Relaxed surfaces of PbSiTe2 (Pm)

Miller indices refer to the conventional cell with roughly a = 4.6 Å, b = 4.3 Å, c = 6.4 Å, beta = 92.2°. A slab's termination, or an adsorbate's site, needn't be the most stable one. Unless it was free, the lattice is the bulk crystal's, which may come from another functional.

A (110) slab (5 Pb, 5 Si and 10 Te atoms), relaxed in r2SCAN+rVV10 with the first 4 atoms held:
20
Lattice="6.2933 0 0 -0.1506 6.3821 0 0 0 27.3337" pbc="T T F"
Te 0.111 3.115 13.489
Te 3.518 0.223 13.669
Pb 0.272 6.214 13.709
Si 3.642 2.907 13.845
Te 3.431 0.359 7.341
Pb 0.169 6.242 7.452
Te -0.045 3.186 7.739
Si 3.582 2.979 7.84
Pb 3.328 6.249 10.384
Te 0.299 0.213 10.494
Si 0.432 2.953 10.469
Te 3.192 3.144 10.555
Te 3.337 3.166 16.739
Si 0.548 2.99 16.766
Te 0.419 0.27 16.891
Pb 3.449 6.276 16.873
Si 3.77 3.015 19.484
Te 0.137 3.252 19.485
Pb 0.306 6.308 19.929
Te 3.581 0.441 19.984

A (010) slab (8 Pb, 8 Si and 16 Te atoms), relaxed in r2SCAN+rVV10:
32
Lattice="6.3839 0 0 0.2969 9.1743 0 0 0 31.6437" pbc="T T F"
Te 0.782 2.361 7.067
Si 3.258 2.464 7.877
Pb 0.113 0.251 9.185
Pb 0.168 4.415 9.244
Te 3.455 4.681 9.533
Te 3.414 0.465 9.654
Te 0.558 6.845 11.394
Te 0.406 2.285 11.472
Si 3.173 6.433 11.647
Si 3.14 2.182 11.709
Pb 6.364 4.683 13.633
Pb 6.588 9.002 13.628
Te 3.176 0.262 13.728
Te 3.286 4.742 13.784
Te 0.277 2.269 15.747
Si 2.981 2.01 15.784
Si 3.13 6.597 15.86
Te 0.426 6.856 15.896
Te 3.137 0.155 17.86
Te 3.324 4.849 17.915
Pb 6.216 0.096 18.011
Pb 6.44 4.415 18.015
Si 3.289 6.77 19.935
Si 3.024 1.846 19.997
Te 0.41 2.258 20.249
Te 0.554 6.873 20.171
Te 3.563 5.052 21.99
Te 3.307 0.094 22.111
Pb 0.316 9.002 22.399
Pb 0.261 4.838 22.459
Si 3.407 7.051 23.767
Te 0.93 6.948 24.577

A (110) slab (10 Pb, 10 Si and 20 Te atoms), relaxed in r2SCAN+rVV10 with the first 16 atoms held:
40
Lattice="6.2933 0 0 -0.3012 12.7642 0 0 0 30.1173" pbc="T T F"
Te 0.111 3.115 13.489
Te -0.04 9.497 13.489
Te 3.518 0.223 13.669
Pb 0.272 6.214 13.709
Te 3.368 6.606 13.669
Pb 0.121 12.596 13.709
Si 3.642 2.907 13.845
Si 3.491 9.289 13.845
Te 3.458 3.045 16.628
Te 3.307 9.427 16.628
Te 0.572 0.154 16.809
Pb 3.619 6.145 16.848
Te 0.421 6.536 16.809
Pb 3.468 12.527 16.848
Si 0.695 2.838 16.984
Si 0.545 9.22 16.984
Te 3.213 7.087 7.328
Te 4.601 1.499 7.518
Pb 0.637 12.683 7.541
Pb 5.977 5.809 7.656
Te 6.06 9.828 7.671
Si 3.42 9.668 7.832
Si 5.075 3.455 9.096
Te 0.059 6.911 10.433
Pb 3.691 0.204 10.505
Pb 3.203 6.622 10.462
Si 0.248 9.597 10.486
Te 3.057 9.801 10.549
Te 0.535 0.09 10.575
Te 2.979 3.417 10.722
Si 0.334 2.708 10.827
Si 3.832 9.17 19.405
Te 0.567 3.02 19.557
Te 0.201 9.319 19.609
Si 4.158 2.705 19.866
Te 3.459 6.649 19.9
Pb 0.276 12.377 19.913
Te 3.794 0.071 19.972
Pb 6.041 5.592 21.101
Te 4.285 3.478 22.287

A (111) slab (6 Pb, 6 Si and 12 Te atoms), relaxed in r2SCAN+rVV10 with the first 8 atoms held:
24
Lattice="6.2933 0 0 2.7956 7.1749 0 0 0 29.8509" pbc="T T F"
Pb 3.218 4.268 12.795
Te 6.314 4.637 12.931
Te 0.111 0.141 14.034
Si 6.437 6.974 14.263
Pb 6.565 2.832 15.588
Te 3.368 3.201 15.724
Te 6.254 5.879 16.827
Si 3.491 5.537 17.056
Te 3.22 0.55 7.328
Pb 0.237 0.245 7.373
Te 6.07 2.86 8.765
Si 3.386 2.644 8.911
Pb 6.206 5.799 9.857
Te 2.982 6.121 10.126
Te 3.1 1.485 11.408
Si 6.621 1.312 11.45
Pb 3.532 1.379 18.434
Te 6.658 1.667 18.6
Si 6.795 4.169 19.713
Te 3.273 4.564 19.694
Pb 0.47 0.337 21.365
Te 3.542 0.629 21.451
Si 3.815 3.172 22.043
Te 6.444 3.401 22.228

A (10-1) slab (8 Pb, 8 Si and 16 Te atoms), relaxed in r2SCAN+rVV10 with the first 12 atoms held:
32
Lattice="7.741 0 0 0 8.6118 0 0 0 29.5519" pbc="T T F"
Te 0.091 0 12.568
Te 3.567 2.153 12.606
Te 0.091 4.306 12.568
Te 3.567 6.459 12.606
Pb 2.551 0 14.776
Pb 2.551 4.306 14.776
Si 6.399 2.153 15.007
Si 6.399 6.459 15.007
Te 5.234 0 16.351
Te 0.969 2.153 16.389
Te 5.234 4.306 16.351
Te 0.969 6.459 16.389
Pb 7.609 0 7.328
Si 3.658 2.162 7.667
Si 3.658 6.45 7.667
Te 6.129 2.216 8.728
Te 6.129 6.396 8.728
Te 2.526 4.306 8.964
Te 2.426 0 9.066
Pb 5.251 0 10.862
Pb 5.068 4.306 10.97
Si 1.265 2.166 11.247
Si 1.265 6.446 11.247
Pb 0.13 0 18.477
Si 3.898 2.039 18.582
Pb 7.462 4.306 18.6
Si 3.898 6.573 18.582
Te 2.684 4.306 19.786
Te 2.773 0 19.965
Te 6.052 2.036 20.22
Te 6.052 6.576 20.22
Pb 4.878 4.306 21.786
